Relaxed crystal structures

Cs3As2Br3F6 (P321), relaxed in r2SCAN+rVV10:
{"group": "P321", "cell": {"a": 7.89, "c": 8.454}, "sites": [["Cs", "1a", 0, 0, 0], ["Cs", "2d", "1/3", "2/3", 0.3248], ["As", "2d", "1/3", "2/3", 0.7778], ["Br", "3e", 0.4375, 0, 0], ["F", "6g", 0.1683, 0.7037, 0.6538]]}

CsLu3O4Br2 (P4/mmm), relaxed in r2SCAN+rVV10:
{"group": "P4/mmm", "cell": {"a": 3.845, "c": 13.306}, "sites": [["Lu", "1a", 0, 0, 0], ["Lu", "2h", 0.5, 0.5, 0.1666], ["O", "4i", 0, 0.5, 0.1008], ["Br", "2g", 0, 0, 0.3239], ["Cs", "1d", 0.5, 0.5, 0.5]]}

CsTl4BrF4 (R-3m), relaxed in r2SCAN+rVV10:
{"group": "R-3m", "cell": {"a": 4.094, "c": 50.274}, "sites": [["Cs", "3a", 0, 0, 0], ["Br", "3b", 0, 0, 0.5], ["Tl", "6c", 0, 0, 0.398], ["Tl", "6c", 0, 0, 0.2109], ["F", "6c", 0, 0, 0.2982], ["F", "6c", 0, 0, 0.0942]]}

CsTl4BrF4 (P2/m), relaxed in PBEsol:
{"group": "P2/m", "cell": {"a": 6.847, "b": 3.79, "c": 9.588, "beta": 82.76}, "sites": [["Cs", "1a", 0, 0, 0], ["Br", "1e", 0.5, 0.5, 0], ["Tl", "2n", 0.1812, 0.5, 0.3513], ["Tl", "2m", 0.6171, 0, 0.2948], ["F", "2n", 0.8821, 0.5, 0.2305], ["F", "1c", 0, 0, 0.5], ["F", "1h", 0.5, 0.5, 0.5]]}

CsPb2BrF4 (P4/mmm), relaxed in r2SCAN+rVV10:
{"group": "P4/mmm", "cell": {"a": 4.083, "c": 10.566}, "sites": [["Cs", "1a", 0, 0, 0], ["Pb", "2h", 0.5, 0.5, 0.3149], ["F", "4i", 0, 0.5, 0.2035], ["Br", "1b", 0, 0, 0.5]]}

CsTl2BrF2 (P-3m1), relaxed in r2SCAN+rVV10:
{"group": "P-3m1", "cell": {"a": 4.181, "c": 10.665}, "sites": [["Cs", "1a", 0, 0, 0], ["F", "2d", "1/3", "2/3", 0.1628], ["Tl", "2d", "2/3", "1/3", 0.2952], ["Br", "1b", 0, 0, 0.5]]}

CsTl2BrF2 (P63/mmc), relaxed in r2SCAN+rVV10:
{"group": "P6_3/mmc", "cell": {"a": 4.158, "c": 21.524}, "sites": [["Cs", "2a", 0, 0, 0], ["F", "4f", "1/3", "2/3", 0.081], ["Tl", "4f", "2/3", "1/3", 0.1476], ["Br", "2b", 0, 0, 0.25]]}

CsTl4BrF4 (Cmmm), relaxed in r2SCAN+rVV10:
{"group": "Cmmm", "cell": {"a": 5.146, "b": 18.642, "c": 5.126}, "sites": [["Cs", "2a", 0, 0, 0], ["Tl", "4i", 0, 0.335, 0], ["Tl", "4j", 0, 0.1636, 0.5], ["Br", "2c", 0.5, 0, 0.5], ["F", "4i", 0, 0.2029, 0], ["F", "4j", 0, 0.292, 0.5]]}

CsTl4BrF4 (Cmcm), relaxed in r2SCAN+rVV10:
{"group": "Cmcm", "cell": {"a": 5.137, "b": 38.148, "c": 5.138}, "sites": [["Tl", "4c", 0, 0.0389, 0.25], ["Tl", "4c", 0, 0.4617, 0.25], ["F", "4c", 0, 0.5591, 0.25], ["F", "4c", 0, 0.9411, 0.25], ["F", "4c", 0, 0.1033, 0.25], ["F", "4c", 0, 0.3989, 0.25], ["Tl", "4c", 0, 0.6225, 0.25], ["Tl", "4c", 0, 0.8776, 0.25], ["Cs", "4c", 0, 0.2035, 0.25], ["Br", "4c", 0, 0.2964, 0.25]]}

CsTl4BrF4 (P4mm), relaxed in r2SCAN+rVV10:
{"group": "P4mm", "cell": {"a": 3.854, "c": 16.058}, "sites": [["Br", "1a", 0, 0, 0], ["Tl", "1b", 0.5, 0.5, 0.1565], ["F", "1a", 0, 0, 0.2064], ["F", "1b", 0.5, 0.5, 0.3235], ["Tl", "1a", 0, 0, 0.3479], ["Tl", "1b", 0.5, 0.5, 0.5093], ["F", "1a", 0, 0, 0.5587], ["F", "1b", 0.5, 0.5, 0.6782], ["Tl", "1a", 0, 0, 0.7002], ["Cs", "1b", 0.5, 0.5, 0.8782]]}
